Relaxed structures from a DFT study of an adlayer of SiH3 on Ni/Si-terminated NiSi(111)

They can include metastable forms and reference structures, such as a clean host or a free molecule. Learned potentials proposed many of the starting structures, and made any amorphous part.

A slab (H12Ni42Si52), relaxed in rev-vdW-DF2 with the first 51 atoms held:
106
Lattice="12.2077 0 0 -3.6401 9.4845 0 0 0 25" pbc="T T F"
Si 10.925 0.632 6
Si 5.643 3.794 6
Si 0.36 6.955 6
Ni 10.224 2.833 6.214
Ni 4.942 5.995 6.214
Ni -0.341 9.156 6.214
Si 5.426 0.475 6.349
Si 0.144 3.637 6.349
Si 7.069 6.798 6.349
Si 1.746 1.488 6.425
Si 8.671 4.65 6.425
Si 3.389 7.811 6.425
Ni 3.874 2.291 6.56
Ni -1.409 5.453 6.56
Ni 5.516 8.614 6.56
Si 8.455 1.331 6.774
Si 3.172 4.492 6.774
Si -2.11 7.654 6.774
Ni 6.365 2.25 7.511
Ni 1.083 5.412 7.511
Ni 8.008 8.573 7.511
Ni -0.119 1.743 7.78
Ni 6.806 4.905 7.78
Ni 1.523 8.066 7.78
Si 9.998 2.662 8.517
Si 4.716 5.824 8.517
Si -0.567 8.985 8.517
Ni 2.372 1.702 8.731
Ni 9.297 4.863 8.731
Ni 4.015 8.025 8.731
Si 6.102 0.357 8.942
Si 4.499 2.505 8.866
Si 0.82 3.518 8.942
Si -0.783 5.667 8.866
Si 7.745 6.68 8.942
Si 6.142 8.828 8.866
Ni 8.229 1.16 9.077
Ni 2.947 4.321 9.077
Ni -2.336 7.483 9.077
Si 0.603 0.2 9.291
Si 7.528 3.361 9.291
Si 2.246 6.522 9.291
Ni 10.721 1.119 10.028
Ni 5.438 4.28 10.028
Ni 0.156 7.441 10.028
Ni 4.236 0.612 10.296
Ni -1.046 3.773 10.296
Ni 5.879 6.934 10.296
Si 2.147 1.531 11.033
Si 9.072 4.692 11.033
Si 3.789 7.854 11.033
Ni 6.709 0.565 11.235
Ni 8.353 6.882 11.24
Ni 1.426 3.745 11.252
Si 8.862 1.362 11.423
Si 5.162 2.386 11.433
Si 3.573 4.548 11.384
Si -0.114 5.554 11.435
Si -1.713 7.707 11.403
Si 6.798 8.708 11.474
Ni 0.374 0.026 11.592
Ni 7.307 3.159 11.559
Ni 2.029 6.366 11.618
Si -0.317 2.231 11.773
Si 1.3 8.552 11.834
Si 6.594 5.381 11.864
Ni 2.83 0.002 12.618
Ni 9.783 3.157 12.558
Ni 4.483 6.318 12.598
Ni 3.259 2.641 12.762
Ni -2.005 5.79 12.804
Ni 4.875 8.994 12.846
Si 6.488 0.383 13.6
Ni 5.722 2.562 13.644
Si 1.231 3.455 13.638
Ni 0.433 5.686 13.645
Si 8.176 6.67 13.604
Ni 7.36 8.887 13.69
Si 7.868 3.23 13.905
Si 0.925 0.102 13.969
Si 9.487 1.27 14.036
Ni -0.52 1.879 13.953
Si 4.212 4.344 13.95
Si 2.595 6.219 14.012
Si -1.122 7.541 13.962
Ni 6.429 5.076 14.15
Ni 1.06 8.296 14.088
Si 5.735 7.397 14.24
Si 4.059 1.106 14.296
Si -1.159 4.136 14.275
H 0.981 8.425 15.71
H 6.529 4.895 15.843
Si 2.343 7.543 15.928
Si 5.933 6.307 16.273
H 3.364 8.5 16.455
Si 3.529 1.442 16.566
Si 10.527 4.306 16.565
H 3.019 2.836 16.769
H -2.096 5.716 16.864
H 2.502 0.463 17.047
H 9.42 3.381 16.963
H 1.813 6.694 17.041
H 4.715 5.949 17.061
H 7.014 6.85 17.146
H 4.77 1.255 17.383
H -0.468 3.98 17.376

A slab (H12Ni42Si52), relaxed in rev-vdW-DF2 with the first 51 atoms held:
106
Lattice="12.2077 0 0 -3.6401 9.4845 0 0 0 25" pbc="T T F"
Si 10.925 0.632 6
Si 5.643 3.794 6
Si 0.36 6.955 6
Ni 10.224 2.833 6.214
Ni 4.942 5.995 6.214
Ni -0.341 9.156 6.214
Si 5.426 0.475 6.349
Si 0.144 3.637 6.349
Si 7.069 6.798 6.349
Si 1.746 1.488 6.425
Si 8.671 4.65 6.425
Si 3.389 7.811 6.425
Ni 3.874 2.291 6.56
Ni -1.409 5.453 6.56
Ni 5.516 8.614 6.56
Si 8.455 1.331 6.774
Si 3.172 4.492 6.774
Si -2.11 7.654 6.774
Ni 6.365 2.25 7.511
Ni 1.083 5.412 7.511
Ni 8.008 8.573 7.511
Ni -0.119 1.743 7.78
Ni 6.806 4.905 7.78
Ni 1.523 8.066 7.78
Si 9.998 2.662 8.517
Si 4.716 5.824 8.517
Si -0.567 8.985 8.517
Ni 2.372 1.702 8.731
Ni 9.297 4.863 8.731
Ni 4.015 8.025 8.731
Si 6.102 0.357 8.942
Si 4.499 2.505 8.866
Si 0.82 3.518 8.942
Si -0.783 5.667 8.866
Si 7.745 6.68 8.942
Si 6.142 8.828 8.866
Ni 8.229 1.16 9.077
Ni 2.947 4.321 9.077
Ni -2.336 7.483 9.077
Si 0.603 0.2 9.291
Si 7.528 3.361 9.291
Si 2.246 6.522 9.291
Ni 10.721 1.119 10.028
Ni 5.438 4.28 10.028
Ni 0.156 7.441 10.028
Ni 4.236 0.612 10.296
Ni -1.046 3.773 10.296
Ni 5.879 6.934 10.296
Si 2.147 1.531 11.033
Si 9.072 4.692 11.033
Si 3.789 7.854 11.033
Ni 1.428 3.721 11.24
Ni 8.351 6.888 11.235
Ni 6.709 0.583 11.252
Si 8.856 1.387 11.384
Si 5.169 2.392 11.435
Si 3.569 4.545 11.403
Si -1.703 7.685 11.422
Si 6.804 8.71 11.433
Si -0.126 5.546 11.474
Ni 7.312 3.204 11.618
Ni 2.016 6.349 11.592
Ni -3.258 9.483 11.56
Si 6.583 5.39 11.834
Si 1.325 8.554 11.773
Si -0.332 2.22 11.864
Ni 9.765 3.156 12.598
Ni 4.473 6.325 12.617
Ni -0.783 9.48 12.558
Ni 3.278 2.629 12.805
Ni -2.051 5.833 12.845
Ni 4.901 8.964 12.761
Si 6.514 0.294 13.638
Ni 5.715 2.524 13.646
Si 1.251 3.509 13.604
Si 8.13 6.707 13.6
Ni 7.364 8.885 13.644
Ni 0.435 5.726 13.69
Si 0.942 0.069 13.905
Si 9.495 1.182 13.951
Si 7.878 3.057 14.012
Si 4.161 4.38 13.963
Si 2.568 6.425 13.969
Si -1.078 7.592 14.035
Ni 1.123 8.202 13.953
Ni -0.497 1.915 14.15
Ni 6.343 5.135 14.089
Si -1.192 4.236 14.241
Si 4.123 0.975 14.275
Si 5.7 7.429 14.296
H 6.266 5.265 15.71
H -0.394 1.735 15.844
Si 7.627 4.381 15.927
Si -0.992 3.146 16.274
H 8.65 5.338 16.453
Si 3.595 1.133 16.563
Si 5.168 7.766 16.566
H 4.648 9.156 16.766
H 3.149 2.534 16.862
H 2.507 0.184 16.958
H 7.098 3.533 17.041
H 4.147 6.781 17.048
H 9.997 2.787 17.06
H 0.087 3.691 17.147
H 4.813 0.832 17.377
H 6.409 7.588 17.384

A slab (H12Ni42Si52), relaxed in rev-vdW-DF2 with the first 51 atoms held:
106
Lattice="12.2077 0 0 -3.6401 9.4845 0 0 0 25" pbc="T T F"
Si 10.925 0.632 6
Si 5.643 3.794 6
Si 0.36 6.955 6
Ni 10.224 2.833 6.214
Ni 4.942 5.995 6.214
Ni -0.341 9.156 6.214
Si 5.426 0.475 6.349
Si 0.144 3.637 6.349
Si 7.069 6.798 6.349
Si 1.746 1.488 6.425
Si 8.671 4.65 6.425
Si 3.389 7.811 6.425
Ni 3.874 2.291 6.56
Ni -1.409 5.453 6.56
Ni 5.516 8.614 6.56
Si 8.455 1.331 6.774
Si 3.172 4.492 6.774
Si -2.11 7.654 6.774
Ni 6.365 2.25 7.511
Ni 1.083 5.412 7.511
Ni 8.008 8.573 7.511
Ni -0.119 1.743 7.78
Ni 6.806 4.905 7.78
Ni 1.523 8.066 7.78
Si 9.998 2.662 8.517
Si 4.716 5.824 8.517
Si -0.567 8.985 8.517
Ni 2.372 1.702 8.731
Ni 9.297 4.863 8.731
Ni 4.015 8.025 8.731
Si 6.102 0.357 8.942
Si 4.499 2.505 8.866
Si 0.82 3.518 8.942
Si -0.783 5.667 8.866
Si 7.745 6.68 8.942
Si 6.142 8.828 8.866
Ni 8.229 1.16 9.077
Ni 2.947 4.321 9.077
Ni -2.336 7.483 9.077
Si 0.603 0.2 9.291
Si 7.528 3.361 9.291
Si 2.246 6.522 9.291
Ni 10.721 1.119 10.028
Ni 5.438 4.28 10.028
Ni 0.156 7.441 10.028
Ni 4.236 0.612 10.296
Ni -1.046 3.773 10.296
Ni 5.879 6.934 10.296
Si 2.147 1.531 11.033
Si 9.072 4.692 11.033
Si 3.789 7.854 11.033
Ni 1.42 3.711 11.242
Ni 6.694 0.557 11.268
Ni 8.353 6.895 11.259
Si 8.845 1.378 11.404
Si 3.574 4.526 11.405
Si -1.703 7.707 11.38
Si 6.794 8.71 11.448
Si 5.157 2.387 11.461
Si -0.134 5.551 11.462
Ni 0.378 0 11.563
Ni 7.3 3.179 11.594
Ni 2.004 6.316 11.58
Si 6.613 5.384 11.766
Si -0.343 2.217 11.863
Si 1.305 8.532 11.852
Ni 4.519 6.316 12.536
Ni 2.851 0.017 12.601
Ni 9.774 3.159 12.605
Ni 3.257 2.66 12.806
Ni -2.034 5.823 12.825
Ni 4.897 8.955 12.819
Si 6.495 0.323 13.646
Si 1.24 3.493 13.607
Ni 5.715 2.541 13.679
Si 8.124 6.618 13.652
Ni 7.351 8.858 13.652
Ni 0.47 5.754 13.752
Si 0.89 0.148 13.909
Ni 6.403 5.029 13.943
Si 2.649 6.473 13.853
Si -1.197 7.63 13.906
Si 9.456 1.219 13.95
Si 7.844 3.242 13.962
Si 4.201 4.409 14.014
Ni 1.072 8.256 14.141
Ni -0.543 1.955 14.168
Si 4.069 1.083 14.319
Si -1.184 4.277 14.265
Si 5.754 7.295 14.28
H 1.044 8.244 15.821
H -0.543 1.755 15.867
Si 0.584 6.673 15.857
Si -1.131 3.172 16.295
Si 3.45 1.363 16.574
Si 5.224 7.418 16.571
H -0.687 6.765 16.655
H 2.963 2.763 16.794
H 1.653 6.146 16.765
H 4.589 8.745 16.861
H 2.366 0.406 16.966
H 9.8 2.846 16.993
H 4.301 6.324 17.008
H -0.081 3.67 17.232
H 4.639 1.11 17.446
H 6.494 7.313 17.354

A slab (H15Ni42Si53), relaxed in rev-vdW-DF2 with the first 51 atoms held:
110
Lattice="12.2077 0 0 -3.6401 9.4845 0 0 0 25" pbc="T T F"
Si 10.925 0.632 6
Si 5.643 3.794 6
Si 0.36 6.955 6
Ni 10.224 2.833 6.214
Ni 4.942 5.995 6.214
Ni -0.341 9.156 6.214
Si 5.426 0.475 6.349
Si 0.144 3.637 6.349
Si 7.069 6.798 6.349
Si 1.746 1.488 6.425
Si 8.671 4.65 6.425
Si 3.389 7.811 6.425
Ni 3.874 2.291 6.56
Ni -1.409 5.453 6.56
Ni 5.516 8.614 6.56
Si 8.455 1.331 6.774
Si 3.172 4.492 6.774
Si -2.11 7.654 6.774
Ni 6.365 2.25 7.511
Ni 1.083 5.412 7.511
Ni 8.008 8.573 7.511
Ni -0.119 1.743 7.78
Ni 6.806 4.905 7.78
Ni 1.523 8.066 7.78
Si 9.998 2.662 8.517
Si 4.716 5.824 8.517
Si -0.567 8.985 8.517
Ni 2.372 1.702 8.731
Ni 9.297 4.863 8.731
Ni 4.015 8.025 8.731
Si 6.102 0.357 8.942
Si 4.499 2.505 8.866
Si 0.82 3.518 8.942
Si -0.783 5.667 8.866
Si 7.745 6.68 8.942
Si 6.142 8.828 8.866
Ni 8.229 1.16 9.077
Ni 2.947 4.321 9.077
Ni -2.336 7.483 9.077
Si 0.603 0.2 9.291
Si 7.528 3.361 9.291
Si 2.246 6.522 9.291
Ni 10.721 1.119 10.028
Ni 5.438 4.28 10.028
Ni 0.156 7.441 10.028
Ni 4.236 0.612 10.296
Ni -1.046 3.773 10.296
Ni 5.879 6.934 10.296
Si 2.147 1.531 11.033
Si 9.072 4.692 11.033
Si 3.789 7.854 11.033
Ni 1.427 3.714 11.234
Ni 8.356 6.893 11.23
Ni 6.697 0.571 11.265
Si 8.853 1.395 11.385
Si 5.169 2.393 11.43
Si 3.576 4.547 11.391
Si -1.704 7.707 11.382
Si 6.8 8.713 11.433
Si -0.139 5.551 11.47
Ni 0.379 0.005 11.566
Ni 7.311 3.203 11.623
Ni 2 6.323 11.582
Si 6.596 5.391 11.826
Si -0.34 2.224 11.866
Si 1.31 8.537 11.852
Ni 2.866 0.023 12.59
Ni 9.775 3.171 12.605
Ni 4.508 6.338 12.576
Ni 3.27 2.654 12.785
Ni -2.052 5.83 12.836
Ni 4.894 8.977 12.764
Si 6.504 0.333 13.64
Ni 5.708 2.548 13.645
Si 1.246 3.511 13.593
Si 8.116 6.718 13.592
Ni 7.353 8.907 13.646
Ni 0.453 5.762 13.756
Si 0.913 0.155 13.909
Si 2.621 6.487 13.866
Si -1.202 7.645 13.911
Si 9.478 1.204 13.952
Si 7.876 3.073 14.014
Si 4.152 4.41 13.964
Ni 6.338 5.152 14.084
Ni 1.066 8.271 14.147
Ni -0.518 1.962 14.166
Si 4.073 1.089 14.315
Si -1.2 4.276 14.271
Si 5.691 7.441 14.296
H 6.264 5.291 15.705
H 1.029 8.255 15.828
H -0.441 1.746 15.859
Si 7.619 4.401 15.926
Si 0.566 6.684 15.862
Si -1.04 3.153 16.293
H 8.644 5.355 16.452
Si 3.491 1.404 16.574
Si 5.128 7.764 16.561
H -0.705 6.776 16.661
H 3.044 2.819 16.791
H 1.631 6.155 16.772
H 4.54 9.129 16.752
H 2.391 0.48 17.003
H 7.085 3.554 17.04
H 9.94 2.795 17.063
H 4.161 6.734 17.056
H 0.031 3.687 17.187
H 4.691 1.133 17.426
H 6.379 7.657 17.377

A slab (H15Ni42Si53), relaxed in rev-vdW-DF2 with the first 51 atoms held:
110
Lattice="12.2077 0 0 -3.6401 9.4845 0 0 0 25" pbc="T T F"
Si 10.925 0.632 6
Si 5.643 3.794 6
Si 0.36 6.955 6
Ni 10.224 2.833 6.214
Ni 4.942 5.995 6.214
Ni -0.341 9.156 6.214
Si 5.426 0.475 6.349
Si 0.144 3.637 6.349
Si 7.069 6.798 6.349
Si 1.746 1.488 6.425
Si 8.671 4.65 6.425
Si 3.389 7.811 6.425
Ni 3.874 2.291 6.56
Ni -1.409 5.453 6.56
Ni 5.516 8.614 6.56
Si 8.455 1.331 6.774
Si 3.172 4.492 6.774
Si -2.11 7.654 6.774
Ni 6.365 2.25 7.511
Ni 1.083 5.412 7.511
Ni 8.008 8.573 7.511
Ni -0.119 1.743 7.78
Ni 6.806 4.905 7.78
Ni 1.523 8.066 7.78
Si 9.998 2.662 8.517
Si 4.716 5.824 8.517
Si -0.567 8.985 8.517
Ni 2.372 1.702 8.731
Ni 9.297 4.863 8.731
Ni 4.015 8.025 8.731
Si 6.102 0.357 8.942
Si 4.499 2.505 8.866
Si 0.82 3.518 8.942
Si -0.783 5.667 8.866
Si 7.745 6.68 8.942
Si 6.142 8.828 8.866
Ni 8.229 1.16 9.077
Ni 2.947 4.321 9.077
Ni -2.336 7.483 9.077
Si 0.603 0.2 9.291
Si 7.528 3.361 9.291
Si 2.246 6.522 9.291
Ni 10.721 1.119 10.028
Ni 5.438 4.28 10.028
Ni 0.156 7.441 10.028
Ni 4.236 0.612 10.296
Ni -1.046 3.773 10.296
Ni 5.879 6.934 10.296
Si 2.147 1.531 11.033
Si 9.072 4.692 11.033
Si 3.789 7.854 11.033
Ni 6.715 0.564 11.219
Ni 1.428 3.744 11.236
Ni 8.358 6.898 11.24
Si 8.862 1.381 11.401
Si 5.158 2.386 11.439
Si 3.573 4.545 11.39
Si -0.11 5.557 11.422
Si -1.704 7.733 11.387
Si 6.811 8.713 11.439
Ni 0.386 0.051 11.623
Ni 7.309 3.166 11.558
Ni 2.03 6.37 11.62
Si -0.334 2.238 11.828
Si 1.293 8.556 11.836
Si 6.598 5.386 11.863
Ni 2.823 0.024 12.647
Ni 9.769 3.178 12.591
Ni 4.492 6.324 12.589
Ni 3.241 2.646 12.79
Ni -2.011 5.814 12.751
Ni 4.882 8.985 12.82
Si 6.495 0.401 13.571
Ni 5.726 2.59 13.632
Si 1.218 3.539 13.597
Ni 0.43 5.726 13.644
Si 8.181 6.682 13.599
Ni 7.344 8.892 13.652
Si 7.855 3.268 13.92
Si 9.417 1.266 13.97
Si 4.206 4.362 13.956
Si 2.607 6.232 14.007
Si -1.101 7.524 13.958
Si -2.701 9.411 14.041
Ni -0.608 1.991 14.081
Ni 1.077 8.309 14.092
Ni 6.419 5.098 14.157
Si 5.731 7.406 14.236
Si 4.088 1.117 14.306
Si -1.233 4.277 14.292
H -0.754 2.124 15.688
H 1.005 8.424 15.717
H 6.52 4.914 15.85
Si 2.364 7.542 15.927
Si 0.594 1.23 15.956
Si 5.923 6.328 16.276
H 1.553 2.223 16.523
Si 10.394 4.628 16.548
H 3.397 8.486 16.452
Si 4.2 1.528 16.63
H -2.313 6.029 16.736
H 3.847 2.948 16.948
H 5.627 1.292 17.02
H 9.337 3.669 17.009
H 1.837 6.688 17.038
H 0.025 0.382 17.05
H 4.705 5.974 17.065
H 7.002 6.877 17.149
H -0.601 4.428 17.403
H 3.351 0.607 17.455

A slab (H15Ni42Si53), relaxed in rev-vdW-DF2 with the first 51 atoms held:
110
Lattice="12.2077 0 0 -3.6401 9.4845 0 0 0 25" pbc="T T F"
Si 10.925 0.632 6
Si 5.643 3.794 6
Si 0.36 6.955 6
Ni 10.224 2.833 6.214
Ni 4.942 5.995 6.214
Ni -0.341 9.156 6.214
Si 5.426 0.475 6.349
Si 0.144 3.637 6.349
Si 7.069 6.798 6.349
Si 1.746 1.488 6.425
Si 8.671 4.65 6.425
Si 3.389 7.811 6.425
Ni 3.874 2.291 6.56
Ni -1.409 5.453 6.56
Ni 5.516 8.614 6.56
Si 8.455 1.331 6.774
Si 3.172 4.492 6.774
Si -2.11 7.654 6.774
Ni 6.365 2.25 7.511
Ni 1.083 5.412 7.511
Ni 8.008 8.573 7.511
Ni -0.119 1.743 7.78
Ni 6.806 4.905 7.78
Ni 1.523 8.066 7.78
Si 9.998 2.662 8.517
Si 4.716 5.824 8.517
Si -0.567 8.985 8.517
Ni 2.372 1.702 8.731
Ni 9.297 4.863 8.731
Ni 4.015 8.025 8.731
Si 6.102 0.357 8.942
Si 4.499 2.505 8.866
Si 0.82 3.518 8.942
Si -0.783 5.667 8.866
Si 7.745 6.68 8.942
Si 6.142 8.828 8.866
Ni 8.229 1.16 9.077
Ni 2.947 4.321 9.077
Ni -2.336 7.483 9.077
Si 0.603 0.2 9.291
Si 7.528 3.361 9.291
Si 2.246 6.522 9.291
Ni 10.721 1.119 10.028
Ni 5.438 4.28 10.028
Ni 0.156 7.441 10.028
Ni 4.236 0.612 10.296
Ni -1.046 3.773 10.296
Ni 5.879 6.934 10.296
Si 2.147 1.531 11.033
Si 9.072 4.692 11.033
Si 3.789 7.854 11.033
Ni 1.431 3.724 11.222
Ni 8.357 6.896 11.217
Ni 6.698 0.573 11.254
Si 8.851 1.386 11.38
Si 5.161 2.399 11.415
Si 3.579 4.556 11.417
Si -1.702 7.704 11.4
Si 6.803 8.714 11.432
Si -0.126 5.546 11.459
Ni 2.016 6.322 11.535
Ni 0.387 0.008 11.561
Ni 7.315 3.207 11.611
Si 6.591 5.398 11.831
Si -0.325 2.226 11.864
Si 1.299 8.542 11.869
Ni 2.849 0.013 12.588
Ni 9.779 3.165 12.586
Ni 4.434 6.302 12.709
Ni 3.265 2.701 12.795
Ni -2.049 5.832 12.824
Ni 4.893 8.966 12.766
Si 6.526 0.352 13.621
Ni 5.743 2.578 13.618
Si 1.243 3.544 13.589
Si 8.136 6.729 13.578
Ni 7.362 8.905 13.638
Ni 0.433 5.757 13.668
Si 2.501 6.643 13.82
Si 0.921 0.113 13.923
Si 9.486 1.204 13.94
Si 7.907 3.095 14.008
Si -1.131 7.587 13.972
Ni -0.512 1.945 14.149
Si 4.2 4.359 14.143
Ni 6.391 5.163 14.076
Si 4.084 1.163 14.227
Si -1.191 4.257 14.24
Ni 1.047 8.346 14.185
Si 5.712 7.439 14.305
H 6.309 5.292 15.692
H -0.408 1.762 15.836
Si 7.674 4.418 15.915
H 1.088 8.203 15.885
Si 4.141 0.145 16.295
Si -1.041 3.161 16.271
Si 3.353 4.298 16.368
H 8.695 5.386 16.424
H 2.607 3.006 16.526
Si 5.267 7.955 16.562
H 2.413 5.405 16.726
H 5.049 9.434 16.676
H 9.932 2.78 17.02
H 7.157 3.585 17.047
H -0.77 9.316 17.012
H 4.058 7.26 17.104
H 5.199 0.661 17.213
H 0.004 3.7 17.188
H 4.477 4.309 17.363
H 6.443 7.575 17.408

A slab (H15Ni42Si53), relaxed in rev-vdW-DF2 with the first 51 atoms held:
110
Lattice="12.2077 0 0 -3.6401 9.4845 0 0 0 25" pbc="T T F"
Si 10.925 0.632 6
Si 5.643 3.794 6
Si 0.36 6.955 6
Ni 10.224 2.833 6.214
Ni 4.942 5.995 6.214
Ni -0.341 9.156 6.214
Si 5.426 0.475 6.349
Si 0.144 3.637 6.349
Si 7.069 6.798 6.349
Si 1.746 1.488 6.425
Si 8.671 4.65 6.425
Si 3.389 7.811 6.425
Ni 3.874 2.291 6.56
Ni -1.409 5.453 6.56
Ni 5.516 8.614 6.56
Si 8.455 1.331 6.774
Si 3.172 4.492 6.774
Si -2.11 7.654 6.774
Ni 6.365 2.25 7.511
Ni 1.083 5.412 7.511
Ni 8.008 8.573 7.511
Ni -0.119 1.743 7.78
Ni 6.806 4.905 7.78
Ni 1.523 8.066 7.78
Si 9.998 2.662 8.517
Si 4.716 5.824 8.517
Si -0.567 8.985 8.517
Ni 2.372 1.702 8.731
Ni 9.297 4.863 8.731
Ni 4.015 8.025 8.731
Si 6.102 0.357 8.942
Si 4.499 2.505 8.866
Si 0.82 3.518 8.942
Si -0.783 5.667 8.866
Si 7.745 6.68 8.942
Si 6.142 8.828 8.866
Ni 8.229 1.16 9.077
Ni 2.947 4.321 9.077
Ni -2.336 7.483 9.077
Si 0.603 0.2 9.291
Si 7.528 3.361 9.291
Si 2.246 6.522 9.291
Ni 10.721 1.119 10.028
Ni 5.438 4.28 10.028
Ni 0.156 7.441 10.028
Ni 4.236 0.612 10.296
Ni -1.046 3.773 10.296
Ni 5.879 6.934 10.296
Si 2.147 1.531 11.033
Si 9.072 4.692 11.033
Si 3.789 7.854 11.033
Ni 1.425 3.715 11.239
Ni 6.691 0.551 11.26
Ni 8.343 6.882 11.267
Si 8.85 1.379 11.391
Si 3.575 4.547 11.374
Si -1.707 7.71 11.378
Si 6.792 8.711 11.44
Si 5.144 2.39 11.47
Si -0.138 5.553 11.462
Ni 7.279 3.15 11.581
Ni 1.999 6.324 11.584
Ni -3.264 9.482 11.562
Si 6.601 5.368 11.841
Si -0.333 2.214 11.856
Si 1.299 8.538 11.856
Ni 2.862 0.028 12.594
Ni 9.804 3.172 12.564
Ni 4.53 6.343 12.572
Ni 3.258 2.66 12.803
Ni -2.04 5.836 12.828
Ni 4.887 8.981 12.8
Si 6.488 0.337 13.635
Si 1.225 3.498 13.6
Si 8.117 6.663 13.644
Ni 7.348 8.885 13.643
Ni 5.706 2.58 13.792
Si 7.888 3.297 13.849
Ni 0.462 5.774 13.752
Si 2.622 6.56 13.844
Si 0.893 0.167 13.901
Si 9.451 1.247 13.945
Si 4.076 4.471 13.912
Si -1.212 7.653 13.909
Ni 6.356 5.108 14.129
Ni -0.545 1.97 14.169
Ni 1.058 8.298 14.162
Si -1.193 4.29 14.263
Si 5.71 7.414 14.317
Si 4.012 1.114 14.361
H 6.364 5.123 15.801
H 1.03 8.251 15.842
H -0.53 1.775 15.87
Si 5.895 3.559 15.872
Si 0.579 6.675 15.86
Si -1.156 3.178 16.29
Si 3.176 1.173 16.574
Si 5.147 7.731 16.581
H 4.664 3.709 16.717
H -0.692 6.75 16.657
H 2.255 0.016 16.813
H 2.429 2.44 16.848
H 6.982 3.028 16.758
H 1.653 6.154 16.765
H 4.625 9.122 16.779
H 9.774 2.838 16.978
H 4.123 6.751 17.062
H -0.125 3.699 17.237
H 6.388 7.554 17.399
H 4.322 1.058 17.531

A slab (H18Ni42Si54), relaxed in rev-vdW-DF2 with the first 51 atoms held:
114
Lattice="12.2077 0 0 -3.6401 9.4845 0 0 0 25" pbc="T T F"
Si 10.925 0.632 6
Si 5.643 3.794 6
Si 0.36 6.955 6
Ni 10.224 2.833 6.214
Ni 4.942 5.995 6.214
Ni -0.341 9.156 6.214
Si 5.426 0.475 6.349
Si 0.144 3.637 6.349
Si 7.069 6.798 6.349
Si 1.746 1.488 6.425
Si 8.671 4.65 6.425
Si 3.389 7.811 6.425
Ni 3.874 2.291 6.56
Ni -1.409 5.453 6.56
Ni 5.516 8.614 6.56
Si 8.455 1.331 6.774
Si 3.172 4.492 6.774
Si -2.11 7.654 6.774
Ni 6.365 2.25 7.511
Ni 1.083 5.412 7.511
Ni 8.008 8.573 7.511
Ni -0.119 1.743 7.78
Ni 6.806 4.905 7.78
Ni 1.523 8.066 7.78
Si 9.998 2.662 8.517
Si 4.716 5.824 8.517
Si -0.567 8.985 8.517
Ni 2.372 1.702 8.731
Ni 9.297 4.863 8.731
Ni 4.015 8.025 8.731
Si 6.102 0.357 8.942
Si 4.499 2.505 8.866
Si 0.82 3.518 8.942
Si -0.783 5.667 8.866
Si 7.745 6.68 8.942
Si 6.142 8.828 8.866
Ni 8.229 1.16 9.077
Ni 2.947 4.321 9.077
Ni -2.336 7.483 9.077
Si 0.603 0.2 9.291
Si 7.528 3.361 9.291
Si 2.246 6.522 9.291
Ni 10.721 1.119 10.028
Ni 5.438 4.28 10.028
Ni 0.156 7.441 10.028
Ni 4.236 0.612 10.296
Ni -1.046 3.773 10.296
Ni 5.879 6.934 10.296
Si 2.147 1.531 11.033
Si 9.072 4.692 11.033
Si 3.789 7.854 11.033
Ni 6.717 0.568 11.211
Ni 1.435 3.75 11.221
Ni 8.349 6.898 11.255
Si 8.859 1.387 11.422
Si 5.161 2.384 11.447
Si 3.58 4.551 11.388
Si -0.112 5.558 11.416
Si -1.71 7.728 11.38
Si 6.802 8.719 11.425
Ni 7.302 3.161 11.534
Ni 0.392 0.051 11.616
Ni 2.033 6.375 11.612
Si -0.325 2.242 11.815
Si 1.305 8.561 11.835
Si 6.581 5.382 11.867
Ni 2.838 0.025 12.631
Ni 4.484 6.333 12.605
Ni 9.731 3.141 12.688
Ni 3.249 2.644 12.789
Ni -2.016 5.801 12.763
Ni 4.886 9.017 12.83
Si 6.5 0.408 13.57
Ni 5.736 2.6 13.645
Si 1.232 3.552 13.575
Ni 0.431 5.729 13.623
Si 8.174 6.666 13.612
Ni 7.384 8.885 13.615
Si 7.809 3.456 13.824
Si -1.102 7.534 13.925
Ni -0.543 1.997 14.049
Si 4.188 4.361 13.959
Si 2.592 6.238 14.001
Si -2.673 9.432 14.037
Si 9.481 1.2 14.121
Ni 1.073 8.304 14.085
Ni 6.355 5.164 14.172
Si 5.727 7.462 14.239
Si 4.093 1.117 14.312
Si -1.21 4.268 14.306
H -0.69 2.144 15.645
H 0.936 8.393 15.702
Si 0.661 1.276 15.935
H 6.453 4.979 15.858
Si 2.265 7.475 15.95
Si 5.918 6.417 16.293
Si 8.857 1.253 16.407
H 1.585 2.322 16.462
Si -1.717 4.923 16.523
H -1.467 6.403 16.595
H 3.279 8.381 16.558
Si 4.083 1.411 16.659
H 7.431 1.608 16.663
H 9.061 4.688 16.901
H 3.822 2.835 17.041
H 1.671 6.59 17
H 5.475 9.375 16.983
H 0.113 0.458 17.064
H 5.447 1.032 17.136
H 4.71 6.095 17.111
H 7.038 6.929 17.134
H 9.719 2.213 17.164
H 3.115 0.512 17.371
H -0.831 4.245 17.522
